Relaxed structures: P4/mbm Mo3B2(100) on Fm-3m ErSb(100)

2 cells of Mo3B2(100) on 2 of ErSb(100), with [001] along [001]; the film is strained by +1.8% and −2.6% in the plane and +0.3% along its normal. The learned potential PET-MAD placed the film on the substrate, for up to three pairs of terminations. DFT then relaxed up to 6 Å on each side of the interface, with the rest of the substrate held and the rest of the film rigid, and the same atoms of each slab alone.

The interface (16 B, 8 Er, 24 Mo and 8 Sb atoms), relaxed in r2SCAN+rVV10:
56
Lattice="4.3272 4.3272 0 -4.3272 4.3272 0 0 0 35.84" pbc="T T F"
Sb -0.003 0.008 6.756
Sb -0.003 4.335 6.756
Er -2.168 2.173 7.021
Er 2.159 2.173 7.021
Er -0.001 0.006 9.933
Er -0.001 4.333 9.933
Sb -2.166 2.171 10.018
Sb 2.162 2.171 10.018
Sb -0.005 0.006 12.969
Er -2.168 2.17 13.043
Sb -0.002 4.331 13.032
Er 2.16 2.169 13.058
Er 0.003 8.648 15.919
Er -0.129 4.453 16.073
Sb 2.072 2.252 16.279
Sb 2.151 6.5 16.307
Mo 0.012 2.119 18.258
Mo 2.205 4.311 18.258
B -0.058 4.381 18.646
B 2.126 6.525 18.737
Mo -1.682 6.005 19.037
Mo 0.461 8.19 19.153
B 0.919 3.404 19.872
B 3.093 5.558 19.926
Mo -1.426 3.586 20.296
Mo 0.737 5.749 20.296
Mo 0.791 1.37 21.096
Mo 2.953 3.532 21.096
B -1.248 5.571 21.509
B 0.923 7.727 21.531
Mo 0.454 3.869 22.209
Mo 2.615 6.035 22.222
B 2.115 2.207 22.848
B 4.277 4.373 22.845
Mo -2.048 4.213 23.265
Mo 0.109 6.37 23.265
Mo 0.109 2.05 24.172
Mo 2.273 4.214 24.172
B -0.042 4.364 24.543
B 2.122 6.528 24.543
Mo -1.718 6.04 25.177
Mo 0.446 8.204 25.177
B 0.924 3.398 25.89
B 3.088 5.562 25.89
Mo -1.36 3.519 26.293
Mo 0.804 5.682 26.293
Mo 0.747 1.413 27.129
Mo 2.911 3.576 27.129
B -1.226 5.547 27.463
B 0.937 7.711 27.463
Mo 0.455 3.869 28.295
Mo 2.618 6.033 28.295
B -2.142 6.465 28.718
B 0.022 8.629 28.718
Mo -2.123 4.282 29.055
Mo 0.041 6.445 29.055

The strained slab of P4/mbm Mo3B2(100) alone (16 B and 24 Mo atoms), relaxed in r2SCAN+rVV10:
40
Lattice="4.3272 4.3272 0 -4.3272 4.3272 0 0 0 24" pbc="T T F"
Mo 0.051 2.106 6.659
Mo 2.215 4.27 6.659
B 0.004 4.317 6.975
B 2.168 6.48 6.975
Mo -1.704 6.026 7.385
Mo 0.459 8.189 7.385
B 0.921 3.401 8.238
B 3.084 5.564 8.238
Mo -1.455 3.612 8.591
Mo 0.709 5.776 8.591
Mo 0.785 1.372 9.397
Mo 2.949 3.536 9.397
B -1.253 5.574 9.821
B 0.911 7.738 9.821
Mo 0.436 3.885 10.503
Mo 2.6 6.048 10.503
B 2.105 2.216 11.151
B 4.268 4.38 11.151
Mo -2.066 4.223 11.562
Mo 0.098 6.387 11.562
Mo 0.094 2.064 12.466
Mo 2.258 4.227 12.466
B -0.057 4.378 12.837
B 2.107 6.541 12.837
Mo -1.733 6.054 13.472
Mo 0.431 8.218 13.472
B 0.909 3.412 14.185
B 3.073 5.575 14.185
Mo -1.375 3.532 14.588
Mo 0.789 5.696 14.588
Mo 0.732 1.426 15.424
Mo 2.896 3.59 15.424
B -1.241 5.561 15.757
B 0.922 7.724 15.757
Mo 0.44 3.883 16.59
Mo 2.603 6.046 16.59
B -2.157 6.479 17.012
B 0.007 8.642 17.012
Mo -2.138 4.295 17.349
Mo 0.026 6.459 17.349

The interface (16 B, 8 Er, 24 Mo and 8 Sb atoms), relaxed in r2SCAN+rVV10:
56
Lattice="4.3272 4.3272 0 -4.3272 4.3272 0 0 0 35.84" pbc="T T F"
Sb -0.003 0.008 6.664
Sb -0.003 4.335 6.664
Er -2.168 2.173 6.93
Er 2.159 2.173 6.93
Er -0.001 0.006 9.841
Er -0.001 4.333 9.841
Sb -2.166 2.171 9.926
Sb 2.162 2.171 9.926
Er -2.175 2.184 12.944
Er 2.157 2.179 12.941
Sb -0.006 4.342 12.874
Sb -0.027 0.036 13.077
Er -0.006 4.347 15.854
Sb 2.168 2.173 15.993
Sb -2.499 2.512 16.109
Er -0.424 0.438 16.495
Mo -2.26 4.508 18.004
Mo -0.167 6.601 18.004
B 0.448 1.753 18.75
B 2.588 3.893 18.75
Mo -1.904 1.918 18.999
Mo 0.199 4.142 19.136
Mo -4.08 4.094 19.944
Mo -1.947 6.289 19.994
B -1.779 3.926 20.292
B 0.415 6.121 20.292
Mo -0.103 2.269 20.995
Mo 2.072 4.445 20.995
B -2.755 4.92 21.7
B -0.579 7.097 21.7
Mo -2.606 2.62 22.031
Mo -0.441 4.783 22.031
Mo -0.448 0.462 22.977
Mo 1.717 2.624 22.997
B -0.591 2.771 23.33
B 1.57 4.932 23.33
Mo -2.267 4.445 24.021
Mo -0.103 6.609 24.021
B 0.389 1.788 24.705
B 2.553 3.952 24.705
Mo -1.948 1.962 25.037
Mo 0.215 4.126 25.037
Mo -4.061 4.077 25.962
Mo -1.898 6.24 25.962
B -1.758 3.933 26.428
B 0.406 6.097 26.428
Mo -0.088 2.26 26.985
Mo 2.076 4.424 26.985
B -2.749 4.924 27.736
B -0.585 7.088 27.736
Mo -2.6 2.615 28.156
Mo -0.437 4.778 28.156
Mo -0.49 0.497 28.845
Mo 1.673 2.661 28.845
B -0.539 2.713 29.143
B 1.625 4.877 29.143

The strained slab of P4/mbm Mo3B2(100) alone (16 B and 24 Mo atoms), relaxed in r2SCAN+rVV10:
40
Lattice="4.3272 4.3272 0 -4.3272 4.3272 0 0 0 25.6" pbc="T T F"
Mo -2.362 4.544 7.235
Mo -0.198 6.707 7.235
B 0.397 1.786 7.968
B 2.56 3.949 7.968
Mo -1.977 1.996 8.273
Mo 0.187 4.159 8.273
Mo -4.114 4.132 9.129
Mo -1.95 6.296 9.129
B -1.793 3.975 9.473
B 0.371 6.139 9.473
Mo -0.126 2.308 10.181
Mo 2.038 4.471 10.181
B -2.782 4.964 10.886
B -0.619 7.128 10.886
Mo -2.639 2.657 11.214
Mo -0.475 4.821 11.214
Mo -0.469 0.487 12.163
Mo 1.695 2.65 12.163
B -0.62 2.801 12.518
B 1.544 4.965 12.518
Mo -2.292 4.474 13.206
Mo -0.128 6.638 13.206
B 0.364 1.817 13.889
B 2.527 3.981 13.889
Mo -1.974 1.992 14.222
Mo 0.19 4.155 14.222
Mo -4.087 4.106 15.146
Mo -1.923 6.269 15.146
B -1.784 3.963 15.612
B 0.38 6.126 15.612
Mo -0.113 2.289 16.169
Mo 2.05 4.453 16.169
B -2.774 4.954 16.92
B -0.611 7.117 16.92
Mo -2.626 2.644 17.34
Mo -0.462 4.807 17.34
Mo -0.516 0.526 18.029
Mo 1.648 2.69 18.029
B -0.565 2.743 18.327
B 1.599 4.906 18.327

The interface (16 B, 8 Er, 24 Mo and 8 Sb atoms), relaxed in r2SCAN+rVV10:
56
Lattice="4.3272 4.3272 0 -4.3272 4.3272 0 0 0 35.84" pbc="T T F"
Sb -0.003 0.008 6.695
Sb -0.003 4.335 6.695
Er -2.168 2.173 6.961
Er 2.159 2.173 6.961
Er -0.001 0.006 9.873
Er -0.001 4.333 9.873
Sb -2.166 2.171 9.957
Sb 2.162 2.171 9.957
Er -2.146 2.161 12.941
Sb -0.032 4.373 12.876
Er 2.136 2.205 13.011
Sb -0.01 0.024 13.09
Er 0.116 4.238 15.813
Sb -2.394 2.421 15.933
Er -0.193 0.221 16.322
Sb -2.113 6.468 16.603
B -1.685 1.715 17.991
B 0.331 4.027 18.188
Mo 0.256 6.262 18.25
Mo -1.905 4.102 18.25
Mo 0.327 1.9 19.038
Mo 2.458 4.031 19.039
B -3.89 3.921 19.443
B -1.719 6.077 19.515
Mo -2.212 2.243 20.144
Mo -0.063 4.421 20.23
B -0.542 0.573 20.766
B 1.625 2.733 20.82
Mo -2.575 4.758 21.213
Mo -0.4 6.933 21.213
Mo -0.387 2.572 22.129
Mo 1.786 4.745 22.129
B -2.706 2.737 22.486
B -0.544 4.903 22.502
Mo -0.059 0.091 23.181
Mo 2.105 2.254 23.181
B -1.733 1.763 23.867
B 0.43 3.927 23.867
Mo -1.885 4.08 24.201
Mo 0.278 6.244 24.201
Mo 0.281 1.913 25.153
Mo 2.444 4.077 25.153
B -3.899 3.928 25.47
B -1.735 6.091 25.47
Mo -2.235 2.264 26.186
Mo -0.071 4.428 26.186
B -0.614 0.642 26.931
B 1.55 2.806 26.931
Mo -2.609 4.801 27.234
Mo -0.445 6.965 27.234
Mo -0.447 2.644 28.122
Mo 1.716 4.808 28.122
B -2.779 2.804 28.417
B -0.615 4.967 28.417
Mo 0.004 0.018 29.109
Mo 2.168 2.182 29.109

The strained slab of P4/mbm Mo3B2(100) alone (16 B and 24 Mo atoms), relaxed in r2SCAN+rVV10:
40
Lattice="4.3272 4.3272 0 -4.3272 4.3272 0 0 0 25.6" pbc="T T F"
B -1.787 1.827 7.231
B 0.377 3.99 7.231
Mo -1.834 4.038 7.579
Mo 0.33 6.201 7.579
Mo 0.256 1.948 8.286
Mo 2.42 4.111 8.286
B -3.924 3.964 8.634
B -1.76 6.128 8.634
Mo -2.246 2.286 9.413
Mo -0.082 4.449 9.413
B -0.552 0.592 9.994
B 1.612 2.755 9.994
Mo -2.588 4.791 10.447
Mo -0.424 6.955 10.447
Mo -0.377 2.58 11.358
Mo 1.786 4.744 11.358
B -2.721 2.761 11.708
B -0.558 4.925 11.708
Mo -0.072 0.113 12.402
Mo 2.091 2.277 12.402
B -1.747 1.786 13.087
B 0.417 3.949 13.087
Mo -1.899 4.102 13.421
Mo 0.265 6.266 13.421
Mo 0.267 1.935 14.373
Mo 2.431 4.099 14.373
B -3.912 3.95 14.69
B -1.749 6.114 14.69
Mo -2.248 2.286 15.406
Mo -0.085 4.45 15.406
B -0.627 0.664 16.151
B 1.536 2.828 16.151
Mo -2.622 4.824 16.454
Mo -0.459 6.987 16.454
Mo -0.461 2.666 17.342
Mo 1.703 4.83 17.342
B -2.792 2.826 17.637
B -0.629 4.989 17.637
Mo -0.009 0.041 18.329
Mo 2.154 2.204 18.329
